Relaxed structures: P4/nmm LaOF(100) on Pca21 ZrO2(110)

3 cells of LaOF(100) on 2 of ZrO2(110), with [011] along [1-10]; the film is strained by +3.5% and +1.8% in the plane and −2.2% along its normal. The learned potential PET-MAD placed the film on the substrate, for up to three pairs of terminations. DFT then relaxed up to 6 Å on each side of the interface, with the rest of the substrate held and the rest of the film rigid, and the same atoms of each slab alone.

The interface (27 F, 27 La, 107 O and 40 Zr atoms), relaxed in r2SCAN+rVV10:
201
Lattice="0 7.3101 0 -10.1708 0 0 0 0 48" pbc="T T F"
O -6.729 0.464 6.705
O -1.644 0.464 6.705
O -8.956 3.359 6.673
O -3.87 3.359 6.673
O -6.319 3.262 6.88
O -1.233 3.262 6.88
Zr -10.133 4.946 7.121
Zr -5.048 4.946 7.121
Zr -5.152 1.582 7.154
Zr -0.067 1.582 7.154
O -9.315 6.869 7.215
O -4.23 6.869 7.215
O -6.858 5.369 8.035
O -1.773 5.369 8.035
Zr -7.617 3.383 8.458
Zr -2.532 3.383 8.458
Zr -7.601 7.21 8.47
Zr -2.515 7.21 8.47
O -8.891 1.692 8.783
O -3.805 1.692 8.783
O -6.326 1.618 8.903
O -1.24 1.618 8.903
O -9.399 4.556 8.895
O -4.314 4.556 8.895
O -6.909 3.972 10.324
O -1.823 3.972 10.324
O -8.907 6.861 10.275
O -3.821 6.861 10.275
O -6.36 6.755 10.439
O -1.275 6.755 10.439
Zr -10.14 1.262 10.59
Zr -5.055 1.262 10.59
Zr -5.103 5.088 10.734
Zr -0.018 5.088 10.734
O -9.458 3.098 11.19
O -4.373 3.098 11.19
O -6.919 1.59 11.641
O -1.833 1.59 11.641
Zr -7.62 6.93 12.153
Zr -2.534 6.93 12.153
Zr -7.62 3.395 12.278
Zr -2.534 3.395 12.278
O -8.899 5.247 12.405
O -3.814 5.247 12.405
O -9.462 0.697 12.5
O -4.376 0.697 12.5
O -6.357 5.114 12.532
O -1.271 5.114 12.532
O -8.899 3.077 13.95
O -3.814 3.077 13.95
O -6.919 0.184 13.982
O -1.833 0.184 13.982
O -6.357 2.944 14.078
O -1.271 2.944 14.078
Zr -10.163 4.796 14.204
Zr -5.077 4.796 14.204
Zr -10.163 1.261 14.329
Zr -5.077 1.261 14.329
O -9.462 6.601 14.841
O -4.376 6.601 14.841
O -6.919 5.098 15.293
O -1.833 5.098 15.293
Zr -7.62 3.129 15.805
Zr -2.534 3.129 15.805
Zr -7.62 6.904 15.93
Zr -2.534 6.904 15.93
O -8.899 1.446 16.057
O -3.814 1.446 16.057
O -6.357 1.312 16.184
O -1.271 1.312 16.184
O -9.462 4.205 16.152
O -4.376 4.205 16.152
O -6.919 3.693 17.635
O -1.833 3.693 17.635
O -8.899 6.585 17.602
O -3.814 6.585 17.602
O -6.357 6.452 17.73
O -1.271 6.452 17.73
Zr -10.163 0.994 17.856
Zr -5.077 0.994 17.856
Zr -10.163 4.769 17.981
Zr -5.077 4.769 17.981
O -9.462 2.799 18.493
O -4.376 2.799 18.493
O -6.91 1.299 18.944
O -1.841 1.298 18.913
Zr -7.639 6.638 19.432
Zr -2.542 6.632 19.426
Zr -2.513 3.106 19.549
Zr -7.626 3.094 19.576
O -3.815 4.948 19.715
O -8.901 4.959 19.715
O -9.449 0.431 19.816
O -4.381 0.389 19.828
O -1.264 4.81 19.842
O -6.364 4.806 19.858
O -8.861 2.784 21.237
O -3.781 2.771 21.237
O -1.773 7.165 21.207
O -1.258 2.662 21.337
O -6.91 7.132 21.255
O -6.312 2.679 21.39
Zr -5.066 4.461 21.508
Zr -10.119 4.459 21.566
Zr -5.098 0.949 21.711
Zr -0.002 1.023 21.681
O -9.507 6.348 22.152
O -4.367 6.261 22.196
O -1.724 4.745 22.717
O -6.738 4.899 22.871
Zr -2.601 2.809 23
Zr -2.541 6.596 23.053
Zr -7.76 6.776 23.117
Zr -7.48 2.828 23.159
O -3.792 1.116 23.307
O -8.884 1.243 23.329
O -6.388 0.928 23.44
O -9.291 3.931 23.438
O -1.381 1.03 23.473
O -4.351 3.842 23.457
La -5.406 5.265 25.042
O -3.039 6.026 25.003
O -7.104 3.161 25.155
F -2.089 3.205 25.181
F -7.781 6.273 25.173
La -9.591 2.988 25.549
La -2.614 0.833 25.851
O -0.358 1.047 26.019
F -5.007 0.275 26.263
O -5.064 4.444 27.179
La -6.213 2.152 27.328
F -0.095 4.545 27.325
O -8.51 2.091 27.491
La -2.7 4.682 27.489
La -9.497 7.115 27.536
O -1.862 6.806 27.629
F -3.441 2.187 27.691
F -7.068 7.069 27.92
O -6.797 3.261 29.4
F -1.691 3.332 29.425
La -5.893 5.479 29.401
La -2.542 0.615 29.548
F -5.095 0.792 29.519
O -0.086 0.839 29.488
La -9.243 3.071 29.487
F -8.629 5.567 29.531
O -3.522 5.627 29.458
O -8.524 1.985 31.457
F -3.454 2.019 31.457
La -6.11 2.176 31.457
O -5.133 4.422 31.457
F -0.064 4.455 31.457
La -2.72 4.613 31.457
F -6.845 6.892 31.457
O -1.743 6.859 31.457
La -9.501 7.049 31.457
La -2.482 0.614 33.443
F -5.138 0.772 33.444
O -0.069 0.804 33.443
La -9.262 3.051 33.443
O -6.85 3.241 33.443
F -1.747 3.209 33.444
La -5.872 5.488 33.443
F -8.528 5.646 33.444
O -3.46 5.678 33.443
O -8.524 1.985 35.428
F -3.454 2.019 35.429
La -6.11 2.176 35.428
O -5.133 4.422 35.428
F -0.064 4.455 35.429
La -2.72 4.613 35.428
F -6.845 6.892 35.429
O -1.743 6.859 35.428
La -9.501 7.049 35.428
La -2.495 0.612 37.373
F -5.156 0.791 37.426
O -0.082 0.815 37.416
La -9.275 3.049 37.373
F -1.766 3.228 37.426
O -6.862 3.251 37.416
La -5.885 5.485 37.373
F -8.547 5.665 37.426
O -3.472 5.688 37.416
O -8.561 2.033 39.425
F -3.468 2.029 39.405
O -5.17 4.469 39.425
F -0.077 4.466 39.405
F -6.858 6.902 39.405
O -1.78 6.906 39.425
La -6.142 2.233 39.514
La -2.752 4.67 39.514
La -9.532 7.107 39.514
La -2.535 0.682 41.266
F -5.177 0.828 41.33
O -0.211 0.997 41.334
La -9.316 3.118 41.266
F -1.786 3.265 41.33
O -6.991 3.434 41.334
La -5.925 5.555 41.266
F -8.567 5.702 41.33
O -3.601 5.87 41.334

The strained slab of P4/nmm LaOF(100) alone (27 F, 27 La and 27 O atoms), relaxed in r2SCAN+rVV10:
81
Lattice="0 7.3101 0 -10.1708 0 0 0 0 28.8" pbc="T T F"
O -0.212 0.993 6.509
O -6.993 3.429 6.509
O -3.602 5.866 6.509
La -2.549 0.674 6.619
F -5.17 0.797 6.553
La -9.329 3.111 6.619
F -1.779 3.234 6.553
La -5.939 5.548 6.619
F -8.56 5.671 6.553
La -6.146 2.232 8.34
La -2.756 4.668 8.34
La -9.537 7.105 8.34
O -8.556 2.019 8.429
O -5.166 4.455 8.429
O -1.776 6.892 8.429
F -3.473 2.023 8.457
F -0.082 4.46 8.457
F -6.863 6.896 8.457
F -5.174 0.809 10.428
O -0.104 0.837 10.427
F -1.784 3.245 10.428
O -6.884 3.274 10.427
F -8.565 5.682 10.428
O -3.494 5.71 10.427
La -2.517 0.628 10.465
La -9.298 3.065 10.465
La -5.907 5.502 10.465
O -8.539 1.996 12.414
F -3.469 2.029 12.414
La -6.125 2.186 12.414
O -5.148 4.433 12.414
F -0.079 4.466 12.414
La -2.735 4.623 12.414
F -6.859 6.902 12.414
O -1.758 6.869 12.414
La -9.516 7.06 12.414
La -2.497 0.625 14.4
F -5.152 0.783 14.4
O -0.084 0.815 14.399
La -9.277 3.062 14.4
F -1.762 3.22 14.4
O -6.865 3.251 14.399
La -5.887 5.498 14.4
F -8.543 5.656 14.4
O -3.474 5.688 14.399
O -8.539 1.996 16.385
F -3.469 2.029 16.385
La -6.125 2.186 16.385
O -5.148 4.433 16.385
F -0.079 4.466 16.385
La -2.735 4.623 16.385
F -6.859 6.902 16.385
O -1.758 6.869 16.385
La -9.516 7.06 16.385
La -2.509 0.622 18.329
La -9.29 3.059 18.329
La -5.9 5.496 18.329
F -5.171 0.802 18.383
O -0.097 0.825 18.373
F -1.781 3.239 18.383
O -6.877 3.262 18.373
F -8.561 5.675 18.383
O -3.487 5.698 18.373
O -8.575 2.043 20.381
F -3.482 2.039 20.362
O -5.185 4.48 20.381
F -0.092 4.476 20.362
F -6.873 6.913 20.362
O -1.795 6.916 20.381
La -6.157 2.244 20.47
La -2.767 4.681 20.47
La -9.547 7.117 20.47
La -2.55 0.692 22.222
La -9.33 3.129 22.222
La -5.94 5.566 22.222
F -5.191 0.839 22.287
O -0.225 1.008 22.291
F -1.801 3.276 22.287
O -7.006 3.444 22.291
F -8.582 5.712 22.287
O -3.616 5.881 22.291

The interface (27 F, 27 La, 107 O and 40 Zr atoms), relaxed in r2SCAN+rVV10:
201
Lattice="0 7.3101 0 -10.1708 0 0 0 0 50.4" pbc="T T F"
O -7.349 5.507 7.528
O -2.263 5.507 7.528
Zr -7.817 3.627 8.295
Zr -2.732 3.627 8.295
O -6.318 1.583 8.398
O -1.233 1.583 8.398
O -8.8 1.667 8.416
O -3.714 1.667 8.416
Zr -7.548 7.285 8.459
Zr -2.463 7.285 8.459
O -9.598 4.38 8.558
O -4.513 4.38 8.558
O -8.927 6.842 9.915
O -3.842 6.842 9.915
Zr -10.154 1.344 10.033
Zr -5.069 1.344 10.033
O -7.006 4.057 9.998
O -1.921 4.057 9.998
O -6.351 6.774 10.091
O -1.265 6.774 10.091
Zr -10.163 5.056 10.354
Zr -5.078 5.056 10.354
O -9.506 3.089 10.877
O -4.421 3.089 10.877
O -6.958 1.618 11.242
O -1.873 1.618 11.242
Zr -7.651 6.98 11.83
Zr -2.566 6.98 11.83
Zr -7.636 3.383 11.959
Zr -2.551 3.383 11.959
O -9.47 0.701 12.137
O -4.384 0.701 12.137
O -8.896 5.254 12.067
O -3.811 5.254 12.067
O -6.359 5.104 12.183
O -1.274 5.104 12.183
O -6.919 0.184 13.632
O -1.833 0.184 13.632
O -8.899 3.077 13.599
O -3.814 3.077 13.599
O -6.357 2.944 13.727
O -1.271 2.944 13.727
Zr -10.163 4.796 13.853
Zr -5.077 4.796 13.853
Zr -10.163 1.261 13.978
Zr -5.077 1.261 13.978
O -9.462 6.601 14.49
O -4.376 6.601 14.49
O -6.919 5.098 14.942
O -1.833 5.098 14.942
Zr -7.62 3.129 15.455
Zr -2.534 3.129 15.455
Zr -7.62 6.904 15.58
Zr -2.534 6.904 15.58
O -8.899 1.446 15.706
O -3.814 1.446 15.706
O -6.357 1.312 15.834
O -1.271 1.312 15.834
O -9.462 4.205 15.801
O -4.376 4.205 15.801
O -6.919 3.693 17.284
O -1.833 3.693 17.284
O -8.899 6.585 17.251
O -3.814 6.585 17.251
O -6.357 6.452 17.379
O -1.271 6.452 17.379
Zr -10.163 0.994 17.505
Zr -5.077 0.994 17.505
Zr -10.163 4.769 17.63
Zr -5.077 4.769 17.63
O -9.462 2.799 18.142
O -4.376 2.799 18.142
O -6.919 1.297 18.595
O -1.833 1.297 18.595
Zr -7.62 6.637 19.107
Zr -2.534 6.637 19.107
Zr -7.62 3.102 19.232
Zr -2.534 3.102 19.232
O -8.899 4.954 19.358
O -3.814 4.954 19.358
O -9.462 0.403 19.453
O -4.376 0.403 19.453
O -6.357 4.821 19.486
O -1.271 4.821 19.486
O -3.816 2.749 20.875
O -8.897 2.804 20.902
O -6.911 7.192 20.94
O -6.364 2.629 21.031
O -1.275 2.682 21.003
O -1.814 7.179 20.952
Zr -5.11 4.502 21.115
Zr -10.123 4.513 21.177
Zr -5.135 0.92 21.284
Zr -10.132 0.999 21.264
O -4.343 6.247 21.813
O -9.499 6.345 21.834
O -6.963 4.818 22.17
O -1.718 4.758 22.497
Zr -2.604 2.758 22.689
Zr -7.6 2.918 22.829
Zr -2.454 6.643 22.901
O -3.782 1.038 23.024
O -8.844 1.192 22.964
O -4.498 3.759 22.994
Zr -7.63 6.585 23.004
O -1.221 1.142 23.132
O -9.466 3.96 23.107
O -6.353 1.004 23.22
O -6.226 6.079 24.538
O -2.282 3.313 24.61
O -7.014 3.584 24.619
O -3.662 6.046 24.597
O -1.196 6.467 24.64
Zr -4.977 0.348 24.722
Zr -9.963 0.775 24.691
Zr -0.649 4.363 24.687
O -8.756 6.51 24.718
Zr -5.105 4.312 24.767
O -4.808 2.31 25.356
O -9.727 2.688 25.381
O -0.703 4.759 26.747
F -10.12 0.443 26.824
La -8.341 4.093 26.811
O -4.6 7.238 26.799
La -2.175 6.744 26.889
F -5.511 4.494 26.954
O -7.378 2.186 27.358
F -2.605 1.79 27.571
La -5.103 2.068 27.595
F -7.669 5.693 28.726
O -9.363 3.317 28.923
La -1.483 3.51 28.87
O -2.667 5.747 28.858
La -8.46 1.036 29.01
La -5.104 5.921 29.067
O -6.028 0.695 29.274
F -0.782 0.951 29.372
F -4.212 3.461 29.378
O -7.711 2.097 31.032
La -8.671 4.302 30.995
O -0.917 4.502 30.953
F -6.089 4.574 30.996
F -9.292 6.836 31.038
La -1.871 6.753 31.008
O -4.252 6.904 31.049
La -5.248 1.852 31.146
F -2.651 2 31.121
O -6.025 0.794 33.018
F -0.923 0.827 33.019
La -8.438 0.985 33.018
O -9.415 3.231 33.018
F -4.314 3.264 33.019
La -1.658 3.421 33.018
F -7.704 5.701 33.019
O -2.635 5.668 33.018
La -5.048 5.858 33.018
La -5.286 1.86 35.004
O -7.699 2.05 35.003
F -2.631 2.018 35.005
La -8.677 4.296 35.004
F -6.021 4.455 35.005
O -0.918 4.486 35.003
La -1.896 6.733 35.004
F -9.411 6.891 35.005
O -4.309 6.923 35.003
O -6.025 0.794 36.989
F -0.923 0.827 36.99
La -8.438 0.985 36.989
O -9.415 3.231 36.989
F -4.314 3.264 36.99
La -1.658 3.421 36.989
F -7.704 5.701 36.99
O -2.635 5.668 36.989
La -5.048 5.858 36.989
La -5.273 1.857 38.934
La -8.664 4.294 38.934
La -1.883 6.731 38.934
F -2.612 2.037 38.987
O -7.686 2.06 38.977
F -6.002 4.474 38.987
O -0.906 4.497 38.977
F -9.392 6.91 38.987
O -4.296 6.933 38.977
O -5.988 0.841 40.986
F -0.91 0.838 40.966
O -9.378 3.278 40.986
F -4.3 3.274 40.966
F -7.691 5.711 40.966
O -2.598 5.715 40.986
La -8.406 1.042 41.075
La -1.626 3.479 41.075
La -5.016 5.916 41.075
La -5.233 1.927 42.827
La -8.623 4.364 42.827
La -1.843 6.8 42.827
F -2.591 2.074 42.891
O -7.557 2.243 42.895
F -5.982 4.511 42.891
O -0.777 4.679 42.895
F -9.372 6.947 42.891
O -4.167 7.116 42.895
